Relaxed point defects in YO2 (C2/m)

Each is one defect in a periodic cell, named by the atoms that it adds and removes. Nearby atoms may have rearranged, and its site needn't be the most stable one. Unless it was free, the lattice is the bulk crystal's, which may come from another functional.

Y in place of one O atom (O43Y23, charge +2, atomic moments summing to 0.9 μB), loosely relaxed in r2SCAN:
66
Lattice="7.5652 0 -5.9776 0.8677 7.5015 -6.1269 9.1785 1.8754 6.3509" pbc="T T T"
Y 10.224 7.498 -10.362
O 6.856 5.64 -8.134
O 10.144 7.52 -7.922
Y 12.953 7.335 -7.794
Y 8.988 5.495 -7.613
Y 5.723 7.529 -7.598
O 4.769 5.613 -6.524
O 12.066 5.638 -6.509
O 8.179 3.666 -6.364
O 1.477 7.477 -6.45
O 14.727 7.487 -6.179
Y 11.005 7.313 -5.86
O 6.88 3.717 -5.666
O 3.514 5.622 -5.725
O 7.018 7.546 -5.55
O 9.536 5.876 -5.436
O 13.476 7.61 -5.365
Y 5.972 5.602 -4.596
Y 2.657 3.749 -4.423
Y 6.06 1.898 -4.329
Y 9.401 3.806 -4.333
Y 12.857 5.509 -4.199
Y 8.781 7.523 -4.062
Y 16.092 7.55 -4.072
O 4.827 3.747 -3.892
O 1.518 5.651 -3.907
O 4.831 7.422 -3.871
O 4.902 0.038 -3.799
O 8.248 1.904 -3.795
O 11.551 3.782 -3.772
O 11.439 7.499 -3.738
O 8.003 5.512 -3.608
O 14.958 5.636 -3.615
O 6.332 5.475 -2.286
O 2.638 3.74 -2.112
O 6.042 1.875 -2.036
O 9.389 3.751 -2.006
O 12.657 1.897 -1.897
O 12.668 5.618 -1.932
O 9.193 7.518 -1.882
O 12.689 9.348 -1.852
O 16.036 3.764 -1.761
Y 1.476 1.849 -1.582
Y 4.83 3.749 -1.592
Y 8.157 1.993 -1.546
Y 11.527 3.749 -1.433
Y 11.477 7.502 -1.431
Y 8.34 5.541 -1.278
Y 14.833 5.623 -1.335
Y 14.832 1.977 -1.226
O 3.951 1.901 -0.339
O 7.362 3.763 -0.15
O 10.615 5.635 -0.161
O 13.972 3.792 -0.011
O 10.503 2.02 0.074
O 2.7 1.87 0.467
O 6.048 3.679 0.509
O 9.108 1.85 0.623
O 12.65 3.738 0.654
O 9.419 5.643 0.733
O 16.058 1.879 0.78
Y 5.109 1.862 1.669
Y 8.53 3.736 1.947
Y 11.936 1.958 2.062
O 7.204 2.011 2.484
O 10.689 3.742 2.49

O in place of one Y atom (O45Y21, charge +1, atomic moments summing to 1.8 μB), loosely relaxed in r2SCAN:
66
Lattice="7.5652 0 -5.9776 0.8677 7.5015 -6.1269 9.1785 1.8754 6.3509" pbc="T T T"
O 9.661 6.995 -10.55
O 6.908 5.608 -8.236
O 10.186 7.507 -7.871
Y 5.694 7.489 -7.731
Y 9.09 5.7 -7.565
Y 12.34 7.5 -7.585
O 8.234 3.738 -6.353
O 4.921 5.574 -6.394
O 11.541 5.59 -6.258
O 8.141 7.507 -6.327
O 14.91 7.508 -6.223
O 1.612 7.178 -5.895
O 3.668 5.51 -5.847
O 6.944 3.778 -5.673
O 6.828 7.483 -5.664
O 10.243 5.603 -5.532
O 13.625 7.474 -5.477
O 16.941 9.341 -5.415
Y 2.792 3.7 -4.45
Y 6.071 1.883 -4.33
Y 6.104 5.653 -4.265
Y 9.436 7.514 -4.303
Y 9.396 3.773 -4.197
Y 12.766 5.575 -4.236
Y 15.973 7.5 -4.161
O 1.564 5.73 -4.095
O 4.905 3.765 -3.863
O 5.077 7.479 -3.785
O 8.095 2.132 -3.715
O 11.586 3.747 -3.694
O 14.951 5.569 -3.654
O 8.263 5.676 -3.741
O 11.607 7.465 -3.739
O 14.88 9.361 -3.633
O 2.639 3.791 -2.196
O 5.923 1.845 -2.02
O 6.034 5.583 -1.993
O 9.405 7.551 -1.961
O 12.699 1.908 -1.871
O 9.398 3.8 -1.903
O 12.765 5.637 -1.901
O 12.647 9.364 -1.879
O 16.121 3.684 -1.827
Y 1.521 1.917 -1.703
Y 4.861 3.773 -1.56
Y 8.183 1.867 -1.532
Y 8.197 5.633 -1.457
Y 11.542 7.457 -1.495
Y 11.547 3.755 -1.4
Y 14.95 5.566 -1.377
O 3.88 1.899 -0.261
O 7.352 3.742 -0.207
O 10.715 1.899 -0.128
O 14.1 3.735 -0.059
O 10.742 5.672 -0.106
O 2.64 1.955 0.365
O 6.035 3.716 0.487
O 9.418 1.884 0.589
O 12.789 3.748 0.64
O 9.448 5.666 0.614
Y 5.172 1.844 1.824
Y 8.565 3.708 1.811
Y 11.873 1.854 1.886
O 7.357 1.858 2.332
O 10.759 3.76 2.386
Y 7.267 1.86 4.596

O in place of one Y atom (O45Y21, charge -1), loosely relaxed in r2SCAN:
66
Lattice="7.5652 0 -5.9776 0.8677 7.5015 -6.1269 9.1785 1.8754 6.3509" pbc="T T T"
O 9.151 5.773 -9.781
O 10.161 6.837 -9.695
O 10.186 7.328 -8.292
O 6.888 5.599 -8.21
Y 5.66 7.5 -7.661
Y 12.525 7.484 -7.611
Y 8.973 5.506 -7.458
O 4.91 5.593 -6.441
O 8.294 7.492 -6.406
O 8.195 3.693 -6.28
O 11.552 5.649 -6.299
O 14.89 7.489 -6.231
O 3.589 5.429 -5.805
O 6.839 3.743 -5.696
O 6.994 7.479 -5.679
O 10.271 5.618 -5.528
O 13.605 7.506 -5.476
Y 2.763 3.747 -4.432
Y 6.054 5.61 -4.353
Y 6.09 1.873 -4.347
Y 9.391 7.499 -4.275
Y 9.442 3.692 -4.246
Y 12.736 5.635 -4.221
Y 16.043 7.579 -4.153
O 4.878 3.725 -3.835
O 8.242 5.597 -3.806
O 5.231 7.497 -3.767
O 8.105 2.114 -3.678
O 11.623 3.753 -3.699
O 14.911 5.663 -3.675
O 11.56 7.508 -3.72
O 2.629 3.75 -2.14
O 5.982 1.85 -2.017
O 6.04 5.552 -2.019
O 9.324 7.461 -1.997
O 12.751 1.92 -1.868
O 9.412 3.767 -1.926
O 16.034 3.803 -1.858
O 12.677 5.639 -1.932
Y 1.471 1.828 -1.569
Y 4.816 3.729 -1.553
Y 8.15 1.908 -1.533
Y 8.201 5.6 -1.497
Y 11.561 3.751 -1.404
Y 14.828 5.632 -1.373
Y 11.506 7.531 -1.377
O 4.031 1.904 -0.315
O 10.67 1.792 -0.222
O 7.376 3.749 -0.214
O 14.013 3.778 -0.06
O 10.691 5.662 -0.09
O 2.723 1.981 0.377
O 9.387 1.855 0.542
O 6.06 3.769 0.481
O 16.013 1.876 0.708
O 12.708 3.752 0.659
O 9.405 5.707 0.655
Y 5.202 1.867 1.767
Y 8.553 3.773 1.841
Y 11.848 1.87 1.908
O 7.402 1.893 2.329
O 10.717 3.748 2.399
O 14.019 1.876 2.507
O 11.821 1.87 4.205
Y 7.366 1.891 4.64
O 9.641 1.865 5.818

O in place of one Y atom (O45Y21, charge -3), loosely relaxed in r2SCAN:
66
Lattice="7.5652 0 -5.9776 0.8677 7.5015 -6.1269 9.1785 1.8754 6.3509" pbc="T T T"
O 6.824 5.788 -8.139
O 10.238 7.489 -7.896
Y 5.669 7.572 -7.653
Y 9.07 5.646 -7.608
Y 12.387 7.531 -7.609
O 4.874 5.635 -6.426
O 8.246 3.795 -6.333
O 11.624 5.636 -6.251
O 8.257 7.523 -6.334
O 14.921 7.523 -6.235
O 6.896 3.795 -5.713
O 3.575 5.509 -5.724
O 6.94 7.539 -5.633
O 10.31 5.629 -5.547
O 13.615 7.534 -5.517
Y 6.143 1.89 -4.359
Y 2.821 3.731 -4.398
Y 6.044 5.673 -4.378
Y 9.462 3.731 -4.284
Y 9.436 7.534 -4.314
Y 12.746 5.663 -4.214
Y 16.053 7.54 -4.167
O 4.873 0.041 -3.871
O 4.977 3.741 -3.852
O 1.506 5.591 -3.937
O 8.251 5.646 -3.847
O 5.139 7.543 -3.789
O 8.165 2.108 -3.739
O 11.643 3.783 -3.693
O 14.877 5.688 -3.68
O 11.595 7.542 -3.714
O 0.82 4.325 -3.493
O 2.837 3.766 -2.07
O 6.03 5.626 -2.052
O 6.046 1.848 -2.036
O 9.44 3.805 -1.964
O 9.363 7.493 -2.023
O 12.77 1.962 -1.868
O 16.075 3.862 -1.882
O 12.722 5.693 -1.909
Y 1.516 1.934 -1.607
Y 8.25 1.855 -1.559
Y 8.175 5.637 -1.574
Y 4.938 3.745 -1.539
Y 11.584 3.813 -1.402
Y 14.905 5.725 -1.38
Y 11.536 7.566 -1.339
O 4.072 1.947 -0.261
O 7.385 3.77 -0.229
O 10.741 1.936 -0.143
O 14.086 3.832 -0.082
O 10.722 5.671 -0.076
O 2.733 2.013 0.363
O 9.319 5.665 0.402
O 6.092 3.782 0.515
O 9.428 1.946 0.566
O 12.779 3.788 0.634
O 16.045 1.888 0.697
Y 5.23 1.885 1.795
Y 8.611 3.859 1.822
Y 11.914 1.887 1.911
O 7.449 1.936 2.326
O 10.782 3.708 2.398
O 11.831 1.912 4.223
Y 7.396 1.934 4.625
O 9.666 1.931 5.788

O in place of one Y atom (O45Y21, charge -5), relaxed in r2SCAN:
66
Lattice="7.5652 0 -5.9776 0.8677 7.5015 -6.1269 9.1785 1.8754 6.3509" pbc="T T T"
O 6.851 5.755 -8.098
O 10.275 7.482 -7.898
Y 5.677 7.532 -7.667
Y 9.084 5.627 -7.63
Y 12.438 7.564 -7.584
O 4.872 5.635 -6.42
O 14.825 7.676 -6.352
O 8.257 3.784 -6.335
O 11.632 5.638 -6.267
O 8.271 7.519 -6.343
O 6.921 3.784 -5.675
O 10.31 5.638 -5.571
O 3.66 5.726 -5.554
O 6.95 7.554 -5.649
O 13.621 7.546 -5.487
Y 2.796 3.741 -4.51
Y 6.133 1.853 -4.364
Y 6.047 5.681 -4.367
Y 9.455 3.746 -4.282
Y 9.439 7.544 -4.305
Y 12.758 5.665 -4.211
Y 16 7.424 -4.248
O 1.476 5.605 -3.955
O 4.99 3.728 -3.873
O 8.263 5.656 -3.875
O 8.16 2.104 -3.75
O 11.623 3.815 -3.71
O 11.585 7.529 -3.721
O 5.217 7.569 -3.745
O 0.834 4.313 -3.528
O 14.806 5.677 -3.501
O 2.665 0.028 -2.111
O 6.03 1.805 -2.075
O 2.833 3.76 -2.064
O 9.432 3.792 -1.976
O 6.028 5.613 -2.042
O 12.775 5.709 -2.01
O 9.371 7.502 -2.022
O 12.776 2.034 -1.891
O 16.092 3.871 -1.874
Y 8.256 1.832 -1.577
Y 1.518 1.921 -1.632
Y 4.939 3.73 -1.559
Y 8.2 5.636 -1.485
Y 11.583 3.909 -1.345
Y 14.898 5.716 -1.345
Y 11.555 7.473 -1.227
O 4.084 1.94 -0.276
O 7.309 3.606 -0.328
O 10.753 1.95 -0.138
O 14.102 3.819 -0.077
O 11.112 5.658 -0.128
O 2.744 2.02 0.353
O 6.093 3.774 0.512
O 8.739 5.674 0.511
O 9.427 1.948 0.553
O 16.038 1.869 0.678
O 12.835 3.683 0.692
Y 5.23 1.926 1.804
Y 8.589 3.948 1.751
Y 11.896 1.871 1.945
O 7.432 1.938 2.31
O 10.776 3.702 2.398
O 14.042 1.875 2.495
Y 7.413 1.965 4.595
O 9.676 1.926 5.784

O in place of one Y atom (O45Y21, charge -2, atomic moments summing to 0.9 μB), loosely relaxed in r2SCAN:
66
Lattice="7.5652 0 -5.9776 0.8677 7.5015 -6.1269 9.1785 1.8754 6.3509" pbc="T T T"
O 6.828 5.763 -8.14
O 10.217 7.49 -7.884
Y 5.686 7.542 -7.676
Y 9.081 5.638 -7.603
Y 12.363 7.538 -7.61
O 4.88 5.618 -6.426
O 8.263 3.771 -6.341
O 11.612 5.638 -6.252
O 8.234 7.53 -6.331
O 14.935 7.545 -6.225
O 6.928 3.802 -5.705
O 3.591 5.524 -5.735
O 6.92 7.565 -5.633
O 10.303 5.631 -5.542
O 13.623 7.529 -5.525
Y 6.14 1.9 -4.358
Y 2.83 3.736 -4.413
Y 6.04 5.7 -4.371
Y 9.454 7.549 -4.313
Y 9.429 3.767 -4.245
Y 12.744 5.651 -4.219
Y 16.065 7.518 -4.158
O 4.891 0.036 -3.885
O 4.986 3.754 -3.862
O 1.515 5.57 -3.926
O 8.256 5.676 -3.835
O 5.126 7.564 -3.787
O 8.159 2.114 -3.738
O 11.614 3.776 -3.698
O 14.877 5.67 -3.683
O 11.607 7.531 -3.716
O 0.832 4.307 -3.483
O 2.668 0.051 -2.138
O 2.852 3.729 -2.071
O 6.019 1.854 -2.034
O 9.411 3.823 -1.952
O 6.024 5.647 -2.047
O 9.386 7.524 -2.003
O 12.771 1.964 -1.853
O 16.074 3.837 -1.885
O 12.722 5.675 -1.91
Y 1.491 1.94 -1.694
Y 8.238 1.858 -1.553
Y 4.954 3.777 -1.554
Y 8.166 5.663 -1.561
Y 11.559 3.804 -1.405
Y 14.905 5.706 -1.384
Y 11.565 7.56 -1.356
O 4.016 1.923 -0.205
O 7.357 3.771 -0.231
O 10.73 1.936 -0.144
O 14.101 3.819 -0.076
O 10.722 5.672 -0.086
O 2.705 2.008 0.315
O 9.324 5.66 0.404
O 6.068 3.765 0.515
O 9.417 1.944 0.558
O 12.79 3.783 0.628
O 16.115 1.894 0.694
Y 5.247 1.896 1.843
Y 8.606 3.847 1.804
Y 11.923 1.872 1.897
O 7.443 1.933 2.335
O 10.783 3.704 2.364
Y 7.367 1.932 4.612
O 9.738 1.942 5.859

O in place of one Y atom (O45Y21, charge -4, atomic moments summing to 0.9 μB), loosely relaxed in r2SCAN:
66
Lattice="7.5652 0 -5.9776 0.8677 7.5015 -6.1269 9.1785 1.8754 6.3509" pbc="T T T"
O 6.843 5.778 -8.126
O 10.259 7.489 -7.89
Y 5.674 7.553 -7.657
Y 9.087 5.636 -7.613
Y 12.414 7.542 -7.595
O 4.896 5.642 -6.421
O 8.252 3.789 -6.334
O 11.626 5.635 -6.261
O 8.265 7.52 -6.34
O 14.869 7.601 -6.277
O 6.91 3.791 -5.693
O 3.617 5.613 -5.67
O 10.312 5.632 -5.551
O 6.948 7.544 -5.634
O 13.6 7.544 -5.499
Y 2.788 3.741 -4.484
Y 6.131 1.877 -4.363
Y 6.057 5.673 -4.363
Y 9.451 3.735 -4.283
Y 9.431 7.539 -4.31
Y 12.736 5.663 -4.208
Y 16.041 7.486 -4.196
O 4.868 0.025 -3.866
O 4.969 3.74 -3.872
O 1.501 5.601 -3.939
O 8.265 5.648 -3.847
O 5.174 7.546 -3.767
O 8.154 2.104 -3.743
O 11.627 3.792 -3.694
O 11.582 7.536 -3.706
O 14.825 5.688 -3.604
O 0.836 4.324 -3.483
O 2.662 0.034 -2.123
O 6.034 1.832 -2.054
O 2.841 3.761 -2.077
O 9.426 3.781 -1.971
O 6.047 5.618 -2.037
O 9.352 7.508 -2.027
O 12.772 1.986 -1.878
O 16.087 3.869 -1.887
O 12.772 5.695 -1.95
Y 8.245 1.84 -1.566
Y 1.522 1.932 -1.627
Y 4.938 3.742 -1.554
Y 8.213 5.635 -1.502
Y 11.576 3.849 -1.383
Y 14.913 5.726 -1.369
Y 11.532 7.524 -1.305
O 4.075 1.943 -0.269
O 7.344 3.687 -0.265
O 10.951 5.656 -0.184
O 10.745 1.944 -0.137
O 14.103 3.823 -0.082
O 2.735 2.026 0.351
O 6.078 3.773 0.516
O 9 5.68 0.521
O 9.426 1.948 0.562
O 16.047 1.879 0.687
O 12.811 3.737 0.653
Y 5.227 1.898 1.8
Y 8.61 3.9 1.79
Y 11.906 1.88 1.929
O 7.435 1.938 2.317
O 10.785 3.708 2.392
Y 7.402 1.95 4.613
O 9.668 1.93 5.773
